Relaxed structures from a DFT study of the aqueous equilibrium [Sr(OH)(H2O)7]⁺ ⇌ [Sr(OH)2(H2O)6] + H⁺

They can include metastable forms and fragments. Learned potentials proposed many of the starting structures.

A dissolved species (15 H, 8 O and 1 Sr atoms, charge +1, singlet), relaxed in B3LYP-D4 in a continuum of water:
24
pbc="F F F"
Sr 0.006 0.081 -0.02
O -1.318 -1.035 2.087
O 1.582 1.872 -1.034
O 2.013 -0.22 1.603
O -0.501 0.222 -2.579
O -2.517 0.62 -0.37
O -0.524 -2.441 0.078
O 1.716 -1.816 -1.043
O -0.195 2.087 1.638
H -1.211 -2.86 -0.46
H -0.841 -1.244 2.903
H 1.466 2.313 -1.89
H -3.139 0.714 0.368
H 0.207 0.104 -3.231
H -0.05 3.004 1.356
H 2.011 0.106 2.516
H 0.886 -2.294 -0.713
H 1.73 -1.945 -2.003
H -1.106 -1.786 1.44
H 2.232 2.408 -0.555
H -0.9 2.138 2.302
H 2.564 -1.018 1.619
H -2.843 1.224 -1.054
H -1.267 -0.235 -2.959

A dissolved species (13 H, 7 O and 1 Sr atoms, charge +1, singlet), relaxed in B3LYP-D4 in a continuum of water:
21
pbc="F F F"
Sr 0.171 0.312 -0.175
O -1.15 -1.72 0.835
O 2.089 -1.238 0.734
O 0.858 -1.271 -2.171
O 1.564 1.999 -1.009
O -1.79 0.171 -1.887
O 0.557 1.012 2.333
O -1.826 1.812 0.62
H 2.161 2.67 -1.36
H -1.781 -0.333 -2.715
H -1.717 2.491 1.303
H 1.796 -1.42 -2.368
H 1.446 0.992 2.72
H 2.706 -1.677 0.129
H -2.115 -1.74 0.928
H -0.021 0.653 3.024
H -0.815 -2.235 1.586
H -2.51 2.158 0.026
H -2.691 0.52 -1.807
H 0.447 -2.146 -2.257
H 2.621 -1.01 1.512

A dissolved species (15 H, 8 O and 1 Sr atoms, charge +1, singlet), relaxed in B3LYP-D4 in a continuum of water:
24
pbc="F F F"
Sr 0.013 0.01 0.011
O -1.054 -1.257 2.15
O 1.025 2.202 -1.003
O 2.329 0.122 1.181
O 0.073 -0.185 -2.593
O -2.315 1.048 -0.507
O -1.246 -2.216 -0.213
O 1.305 -2.392 -0.392
O -0.356 1.84 1.841
H -1.993 -2.553 -0.723
H -0.513 -1.803 2.74
H 1.391 2.905 -0.443
H -2.529 1.958 -0.249
H 0.764 0.222 -3.138
H -0.13 2.781 1.797
H 2.551 0.752 1.884
H 0.317 -2.591 -0.46
H 1.67 -2.544 -1.275
H -1.292 -1.844 1.362
H 0.597 2.667 -1.739
H -0.554 1.666 2.774
H 2.868 -0.663 1.361
H -2.792 0.902 -1.338
H -0.129 -1.027 -3.03

A dissolved species (15 H, 8 O and 1 Sr atoms, charge +1, singlet), relaxed in B3LYP-D4 in a continuum of water:
24
pbc="F F F"
Sr -0.014 0.113 -0.017
O -1.317 -1.019 2.095
O 1.537 1.94 -1.016
O 1.979 -0.231 1.625
O -0.542 0.233 -2.573
O -2.543 0.618 -0.352
O -0.486 -2.416 0.092
O 1.723 -1.747 -1.069
O -0.205 2.137 1.618
H -1.166 -2.855 -0.439
H -0.838 -1.213 2.913
H 1.774 1.992 -1.955
H -3.163 0.724 0.386
H 0.158 0.122 -3.234
H -0.072 3.05 1.318
H 1.922 0 2.565
H 0.908 -2.239 -0.723
H 1.715 -1.867 -2.03
H -1.085 -1.767 1.452
H 2.293 2.32 -0.543
H -0.904 2.193 2.288
H 2.521 -1.035 1.595
H -2.889 1.186 -1.057
H -1.306 -0.239 -2.939

A dissolved species (15 H, 8 O and 1 Sr atoms, charge +1, singlet), relaxed in B3LYP-D4 in a continuum of water:
24
pbc="F F F"
Sr -0.002 0.079 -0.024
O -1.26 -1.049 2.115
O 1.678 1.803 -1.014
O 2.024 -0.198 1.588
O -0.531 0.3 -2.564
O -2.549 0.522 -0.344
O -0.491 -2.45 0.095
O 1.716 -1.796 -1.07
O -0.273 2.132 1.564
H -1.183 -2.887 -0.421
H -0.763 -1.247 2.923
H 1.466 2.426 -1.726
H -3.168 0.588 0.399
H 0.158 0.214 -3.241
H -0.029 3.026 1.278
H 1.98 0.029 2.53
H 0.9 -2.286 -0.726
H 1.714 -1.919 -2.03
H -1.049 -1.798 1.467
H 2.36 2.245 -0.486
H -1.06 2.252 2.118
H 2.582 -0.99 1.545
H -2.903 1.116 -1.023
H -1.318 -0.111 -2.954

A dissolved species (13 H, 7 O and 1 Sr atoms, charge +1, singlet), relaxed in B3LYP-D4 in a continuum of water:
21
pbc="F F F"
Sr 0.184 0.295 -0.168
O -1.111 -1.804 0.754
O 2.188 -1.137 0.738
O 0.838 -1.389 -2.088
O 1.48 2.027 -1.066
O -1.767 0.189 -1.904
O 0.586 0.888 2.349
O -1.82 1.753 0.681
H 2.052 2.711 -1.433
H -1.644 -0.056 -2.834
H -1.768 2.298 1.482
H 1.737 -1.75 -2.135
H 1.055 0.312 2.972
H 2.702 -1.683 0.125
H -2.073 -1.809 0.872
H -0.03 1.4 2.894
H -0.768 -2.334 1.491
H -2.397 2.248 0.079
H -2.543 0.769 -1.894
H 0.26 -2.144 -2.279
H 2.839 -0.784 1.364

A dissolved species (13 H, 7 O and 1 Sr atoms, charge +1, singlet), relaxed in B3LYP-D4 in a continuum of water:
21
pbc="F F F"
Sr 0.167 0.321 -0.192
O -1.151 -1.706 0.831
O 2.102 -1.201 0.725
O 0.867 -1.278 -2.171
O 1.539 2.02 -1.035
O -1.797 0.182 -1.91
O 0.556 1.035 2.314
O -1.831 1.816 0.612
H 2.128 2.695 -1.392
H -1.806 -0.454 -2.642
H -1.704 2.454 1.331
H 1.806 -1.429 -2.36
H 1.45 1.041 2.69
H 2.711 -1.663 0.128
H -2.116 -1.725 0.928
H -0.001 0.656 3.012
H -0.814 -2.227 1.577
H -2.471 2.234 0.015
H -2.731 0.34 -1.7
H 0.456 -2.153 -2.256
H 2.641 -0.958 1.494

A dissolved species with 12 outer waters (39 H, 20 O and 1 Sr atoms, charge +1, singlet), relaxed in B3LYP-D4 in a continuum of water:
60
pbc="F F F"
Sr -0.364 -0.313 0.105
O -1.216 -1.11 2.63
O 1.426 1.176 -1.205
O 1.825 -0.356 1.591
O -1.218 0.287 -2.296
O -3.016 -0.34 0.095
O -0.305 -2.84 0.866
O 0.807 -2.267 -1.363
O -0.755 2.02 1.274
H -0.943 -3.565 0.815
H -0.696 -0.983 3.457
H 1.381 1.021 -2.179
H -3.425 -0.789 0.874
H -0.534 0.271 -3.001
H -0.341 2.721 0.715
H 1.706 0.29 2.323
H 0.404 -2.74 -0.559
H 0.351 -2.608 -2.147
H -0.866 -1.928 2.177
H 2.354 0.983 -0.939
H -1.715 2.221 1.243
H 1.925 -1.255 2
H -3.293 0.606 0.175
H -1.977 -0.266 -2.592
O -3.47 -1.282 -2.434
H -3.479 -0.991 -1.489
H -4.269 -0.9 -2.827
O 1.008 1.632 3.357
H 0.307 1.897 2.716
H 1.496 2.439 3.579
O 3.001 -1.222 -4.34
H 3.792 -0.824 -4.735
H 3.271 -1.491 -3.422
O 0.276 -0.517 4.885
H 0.557 0.339 4.486
H -0.271 -0.277 5.648
O 0.409 3.602 -0.624
H 1.028 4.342 -0.542
H 0.941 2.809 -0.895
O -3.857 -1.56 2.418
H -4.388 -0.969 2.973
H -2.915 -1.396 2.683
O -3.37 2.365 0.349
H -2.975 2.677 -0.509
H -4.186 2.869 0.482
O 3.501 -1.998 -1.782
H 3.732 -1.219 -1.231
H 2.548 -2.161 -1.577
O 1.034 0.571 -3.856
H 1.081 1.283 -4.511
H 1.75 -0.076 -4.1
O 1.82 -2.951 2.388
H 2.52 -3.458 1.95
H 1.005 -3.047 1.797
O -2.007 2.938 -1.917
H -1.187 3.325 -1.544
H -1.754 2.007 -2.124
O 3.786 0.252 -0.147
H 4.549 0.729 0.213
H 3.2 0.028 0.622

A dissolved species with 12 outer waters (39 H, 20 O and 1 Sr atoms, charge +1, singlet), relaxed in B3LYP-D4 in a continuum of water:
60
pbc="F F F"
Sr -0.2 -0.306 -0.764
O -1.453 -1.2 1.52
O 1.417 1.036 -2.353
O 1.777 0.12 0.898
O -0.922 -0.688 -3.291
O -2.755 0.461 -0.97
O -0.618 -2.834 -0.302
O 1.603 -2.236 -1.532
O -0.364 2.276 -0.048
H -1.215 -3.475 -0.711
H -0.979 -1.401 2.355
H 0.888 1.504 -3.033
H -3.111 0.624 -0.061
H -0.909 0.193 -3.73
H 0.549 2.631 -0.05
H 1.488 0.301 1.829
H 0.809 -2.725 -1.161
H 1.566 -2.343 -2.509
H -1.3 -2.005 0.937
H 1.885 1.727 -1.843
H -0.689 2.38 0.881
H 2.411 -0.632 0.936
H -2.752 1.34 -1.407
H -1.859 -0.994 -3.315
O 2.423 2.54 -0.204
H 3.154 3.066 0.15
H 2.414 1.688 0.296
O -2.075 2.959 -2.033
H -1.435 2.914 -1.278
H -2.52 3.817 -1.968
O 0.157 -2.019 3.669
H -0.24 -2.539 4.382
H 0.522 -2.671 3.006
O -0.585 1.934 -4.069
H -1.17 2.435 -3.45
H -0.627 2.386 -4.924
O 2.619 1.567 5.22
H 3.503 1.666 4.831
H 2.403 2.452 5.556
O -1.218 2.282 2.539
H -1.226 3.095 3.066
H -0.52 1.702 2.941
O 3.24 -2.197 0.59
H 4.191 -2.352 0.49
H 2.842 -2.275 -0.313
O -3.394 0.676 1.699
H -2.821 -0.127 1.729
H -2.786 1.369 2.034
O 0.787 0.634 3.381
H 0.569 -0.291 3.637
H 1.436 0.965 4.046
O 1.053 -2.336 -4.252
H 0.307 -1.727 -4.026
H 1.637 -1.818 -4.825
O 1.03 -3.616 1.692
H 1.886 -3.239 1.402
H 0.4 -3.4 0.944
O -3.532 -1.431 -2.791
H -3.444 -0.748 -2.083
H -4.25 -1.118 -3.362

A dissolved species with 12 outer waters (39 H, 20 O and 1 Sr atoms, charge +1, singlet), relaxed in B3LYP-D4 in a continuum of water:
60
pbc="F F F"
Sr -0.278 -0.471 -0.451
O -1.468 -2.018 1.38
O 0.447 1.705 -1.727
O 1.769 0.257 1.031
O -0.924 -1.572 -2.752
O -2.54 0.72 -1.241
O 0.415 -2.991 -0.191
O 2.1 -1.498 -1.507
O -1.135 1.215 1.444
H 0.139 -3.788 -0.665
H -1.07 -1.93 2.271
H 0.459 1.629 -2.71
H -3.363 0.366 -0.812
H -0.125 -1.674 -3.312
H -1.212 2.108 1.051
H 1.538 0.491 1.963
H 1.555 -2.259 -1.134
H 2.026 -1.53 -2.482
H -0.846 -2.638 0.904
H 1.346 2.003 -1.446
H -0.522 1.273 2.213
H 2.548 -0.342 1.061
H -2.469 1.657 -0.963
H -1.515 -1.003 -3.287
O -1.474 3.213 -0.479
H -1.585 4.15 -0.696
H -0.726 2.88 -1.03
O 3.835 -1.512 0.578
H 3.431 -1.533 -0.323
H 4.744 -1.195 0.464
O 0.222 -1.874 3.649
H 0.903 -2.352 3.097
H 0.126 -2.391 4.463
O -2.37 0.514 -3.927
H -2.581 0.695 -2.974
H -3.203 0.575 -4.417
O 1.692 2.125 5.653
H 2.564 2.52 5.495
H 1.136 2.871 5.931
O 0.226 1.202 -4.427
H -0.747 1.03 -4.396
H 0.359 1.879 -5.107
O 1.901 -3.158 1.97
H 1.336 -3.173 1.131
H 2.691 -2.653 1.703
O 1.446 -1.261 -4.221
H 1.684 -1.677 -5.062
H 1.108 -0.36 -4.441
O -3.533 0.333 2.453
H -2.674 0.692 2.116
H -3.959 1.077 2.904
O 0.669 0.809 3.446
H 1.039 1.276 4.231
H 0.517 -0.133 3.7
O -4.664 -0.342 0.067
H -5.501 0.132 -0.054
H -4.357 -0.101 0.978
O 2.766 2.352 -0.443
H 2.497 1.622 0.167
H 3.601 2.055 -0.836

A dissolved species (12 H, 7 O and 1 Sr atoms, singlet), relaxed in B3LYP-D4 in a continuum of water:
20
pbc="F F F"
Sr 0.128 -0.056 0.198
O 1.723 -1.433 1.43
O 1.617 1.897 -0.469
O -1.2 0.135 2.392
O -2.007 -0.417 -1.199
O 0.036 -2.768 0.049
O 1.539 -0.115 -2.08
O -0.825 2.483 0.078
H 2.409 2.253 -0.043
H 1.149 0.081 -2.945
H 1.913 -1.608 2.361
H -2.664 0.261 -1.422
H -1.325 2.812 -0.684
H -2.001 0.668 2.522
H 0.803 -2.497 0.66
H -2.433 -1.264 -1.4
H -1.216 -0.528 3.099
H 0.439 -3.222 -0.706
H 1.762 0.776 -1.662
H 0.151 2.543 -0.179

A dissolved species (10 H, 6 O and 1 Sr atoms, singlet), relaxed in B3LYP-D4 in a continuum of water:
17
pbc="F F F"
Sr 0.035 0.074 -0.065
O -1.078 -0.211 2.23
O -1.605 1.003 -1.581
O 2.381 0.639 0.111
O 0.058 -0.626 -2.674
O -0.204 -2.471 0.162
O 0.788 2.397 1.098
H -1.692 -0.919 2.478
H 0.039 -3.102 -0.534
H 3.122 0.826 -0.481
H 1.626 1.903 0.81
H -1.863 1.868 -1.922
H -0.707 0.023 -2.533
H 0.848 2.496 2.06
H -0.34 -1.452 -2.987
H -0.135 -2.968 0.992
H -1.274 0.521 2.835

A dissolved species (12 H, 7 O and 1 Sr atoms, singlet), relaxed in B3LYP-D4 in a continuum of water:
20
pbc="F F F"
Sr 0.227 0.058 0.032
O -0.555 0.429 2.455
O -1.437 1.251 -1.443
O -2.382 -0.745 -0.119
O 2.656 0.193 0.186
O 0.242 -0.302 -2.634
O 0.395 -2.473 0.447
O 1.456 2.413 0.609
H -2.653 -1.483 -0.685
H -0.009 0.807 3.161
H 1.196 -2.957 0.702
H 3.438 0.096 -0.373
H 2.166 1.693 0.497
H -1.741 2.148 -1.632
H -0.508 0.352 -2.475
H 1.535 2.733 1.519
H -0.159 -1.078 -3.052
H -0.34 -3.081 0.622
H -2.307 0.057 -0.725
H -1.22 -0.112 2.908

A dissolved species (10 H, 6 O and 1 Sr atoms, singlet), relaxed in B3LYP-D4 in a continuum of water:
17
pbc="F F F"
Sr 0.031 0.168 0.256
O -2.062 -0.977 1.479
O -1.494 1.516 1.593
O 2.126 0.073 1.459
O 2.382 0.583 -1.044
O -0.804 1.364 -1.848
O 0.091 -2.161 -0.81
H -2.092 0.016 1.692
H -2.886 -1.184 1.013
H -1.45 2.031 2.409
H 2.561 0.529 2.191
H 2.586 0.396 -0.069
H 2.811 -0.121 -1.551
H -1.657 1.808 -1.971
H -0.385 1.36 -2.723
H -0.535 -2.89 -0.679
H 0.777 -2.511 -1.398

A dissolved species (14 H, 8 O and 1 Sr atoms, singlet), relaxed in B3LYP-D4 in a continuum of water:
23
pbc="F F F"
Sr 0.186 -0.063 -0.205
O -0.58 2.196 0.93
O 1.325 -0.121 2.195
O -0.664 -2.52 -1.329
O 2.267 1.564 -0.343
O 1.718 -1.987 -0.585
O -1.693 -0.857 1.467
O -2.349 0.463 -1.472
O -0.049 0.689 -2.564
H -1.519 2.369 1.101
H -0.222 3.045 0.631
H 1.718 -0.943 2.528
H 0.88 0.27 2.963
H -1.136 -3.097 -0.712
H 0.316 -2.542 -1.036
H 2.802 1.576 -1.152
H 2.914 1.536 0.379
H 2.175 -2.515 0.083
H -2.548 -1.164 1.129
H -1.497 -1.437 2.218
H -2.731 1.323 -1.247
H -1.534 0.668 -2.057
H 0.221 1.546 -2.921

A dissolved species with 12 outer waters (38 H, 20 O and 1 Sr atoms, singlet), relaxed in B3LYP-D4 in a continuum of water:
59
pbc="F F F"
Sr 0.399 0.147 -0.047
O -0.54 2.597 0.395
O 1.5 0.74 2.329
O 0.09 -2.45 -1.1
O 2.448 1.692 -0.806
O 2.247 -1.58 -0.011
O -1.004 -1.112 1.789
O -2.203 0.063 -1.043
O -0.092 0.721 -2.515
H -1.51 2.668 0.256
H -0.096 3.241 -0.208
H 1.394 -0.05 2.908
H 0.984 1.458 2.761
H -0.436 -2.944 -0.443
H 1.024 -2.337 -0.728
H 2.743 1.263 -1.642
H 3.173 1.614 -0.142
H 3.033 -1.495 -0.567
H -1.447 -1.924 1.443
H -0.406 -1.411 2.513
H -2.687 0.831 -0.671
H -1.609 0.401 -1.77
H -0.116 1.678 -2.665
O -3.344 -2.359 -1.61
H -3.034 -1.44 -1.418
H -2.728 -2.655 -2.321
O -2.538 0.981 2.799
H -1.826 1.599 3.068
H -2.052 0.19 2.464
O 2.754 -2.971 2.073
H 2.575 -2.436 1.205
H 2.51 -3.886 1.87
O 4.015 1.339 1.417
H 4.357 2.14 1.842
H 3.16 1.145 1.875
O 2.438 0.305 -3.188
H 2.629 0.773 -4.014
H 1.451 0.439 -3.026
O 1.012 -1.653 3.582
H 1.674 -2.235 3.107
H 1.059 -1.878 4.522
O -1.063 -0.474 -4.629
H -0.705 0.03 -3.822
H -1.939 -0.096 -4.794
O -1.288 -2.954 -3.427
H -0.677 -2.825 -2.665
H -1.235 -2.098 -3.918
O -2.05 -3.328 0.569
H -2.472 -4.091 0.99
H -2.629 -3.067 -0.197
O -3.256 2.144 0.449
H -4.079 2.652 0.48
H -3.127 1.746 1.351
O -0.285 2.694 3.08
H -0.36 2.867 2.107
H -0.146 3.554 3.504
O 1.079 4 -1.29
H 1.518 4.785 -0.93
H 1.711 3.253 -1.143

A dissolved species with 12 outer waters (38 H, 20 O and 1 Sr atoms, singlet), relaxed in B3LYP-D4 in a continuum of water:
59
pbc="F F F"
Sr 0.311 -0.616 -0.158
O -0.317 1.874 0.636
O 1.781 -0.653 2.072
O -0.902 -3.11 -0.457
O 2.646 0.729 -0.436
O 1.645 -2.797 -0.433
O -1.422 -0.859 1.917
O -2.07 0.048 -1.262
O 0.696 -0.482 -2.65
H -1.293 1.807 0.754
H -0.187 2.565 -0.057
H 2.238 -1.527 2.125
H 1.283 -0.545 2.907
H -1.302 -3.277 -1.342
H 0.102 -3.221 -0.542
H 3.043 0.36 -1.271
H 3.227 0.456 0.29
H 2.142 -2.963 -1.246
H -1.774 -1.775 2.014
H -1.002 -0.634 2.778
H -2.615 0.535 -0.62
H -1.842 0.714 -1.952
H 0.204 0.262 -3.033
O 0.132 3.643 -1.413
H 1.126 3.649 -1.366
H -0.151 4.566 -1.325
O -2.985 1.283 1.24
H -3.051 1.892 2.011
H -2.569 0.46 1.594
O -1.997 -3.493 -2.981
H -2.688 -2.827 -3.114
H -1.201 -3.14 -3.467
O 2.799 3.373 -1.156
H 3.154 3.908 -0.43
H 2.797 2.443 -0.817
O -2.188 -3.498 1.856
H -3.128 -3.66 1.687
H -1.757 -3.482 0.959
O -0.075 2.609 3.241
H -0.023 2.421 2.267
H 0.612 3.265 3.43
O -2.811 3.048 3.389
H -3.143 2.694 4.227
H -1.83 2.967 3.447
O 0.274 -2.57 -4.063
H 0.438 -1.704 -3.52
H 0.257 -2.298 -4.992
O -1.126 1.883 -3.113
H -0.691 2.588 -2.577
H -1.705 2.346 -3.737
O 3.231 -0.288 -2.836
H 2.196 -0.339 -2.857
H 3.478 0.388 -3.483
O 3.012 -3.077 1.71
H 2.652 -3.835 2.194
H 2.488 -3.041 0.822
O 0.004 0.031 4.114
H 0 1.008 3.96
H -0.122 -0.104 5.064

A dissolved species with 12 outer waters (38 H, 20 O and 1 Sr atoms, singlet), relaxed in B3LYP-D4 in a continuum of water:
59
pbc="F F F"
Sr 0.575 0.072 -0.972
O 0.17 2.52 0.119
O 1.532 -0.103 1.482
O -0.006 -2.699 -1.192
O 2.614 1.657 -1.542
O 2.274 -1.621 -1.783
O -1.79 -0.232 0.175
O -2.416 2.248 -2.576
O -0.577 0.409 -3.105
H -0.566 2.491 0.773
H 0.986 2.715 0.627
H 1.987 -0.949 1.717
H 0.886 0.066 2.208
H 0.064 -3.125 -0.305
H 0.936 -2.512 -1.491
H 2.385 2.386 -2.169
H 2.872 2.096 -0.709
H 2.542 -1.593 -2.712
H -2.538 -0.5 -0.418
H -1.774 -0.9 0.905
H -1.875 3.03 -2.36
H -1.731 1.545 -2.803
H -0.135 0.643 -3.932
O 4.142 -2.586 -0.342
H 4.866 -1.942 -0.328
H 3.418 -2.177 -0.963
O -0.423 4.229 -1.887
H -0.197 3.692 -1.084
H -0.561 5.135 -1.572
O 2.734 2.364 1.229
H 2.482 1.446 1.489
H 3.214 2.741 1.98
O 0.244 -3.708 1.392
H 1.131 -3.353 1.624
H -0.394 -3.085 1.811
O -3.745 -0.983 -1.576
H -4.285 -1.719 -1.251
H -3.107 -1.392 -2.225
O 2.721 -2.522 1.903
H 3.263 -2.715 2.682
H 3.332 -2.58 1.111
O -1.561 -1.866 2.36
H -2.405 -2.135 2.792
H -1.178 -1.15 2.912
O 1.8 3.568 -3.341
H 1.004 3.921 -2.872
H 2.396 4.326 -3.438
O -1.938 1.942 1.752
H -2.086 1.176 1.137
H -2.79 2.39 1.859
O -1.803 -1.907 -3.203
H -1.261 -2.385 -2.54
H -1.335 -1.007 -3.259
O -0.391 0.41 3.399
H -0.192 0.729 4.292
H -0.985 1.081 2.985
O -3.956 -2.692 3.458
H -3.913 -2.864 4.412
H -4.654 -2.024 3.364
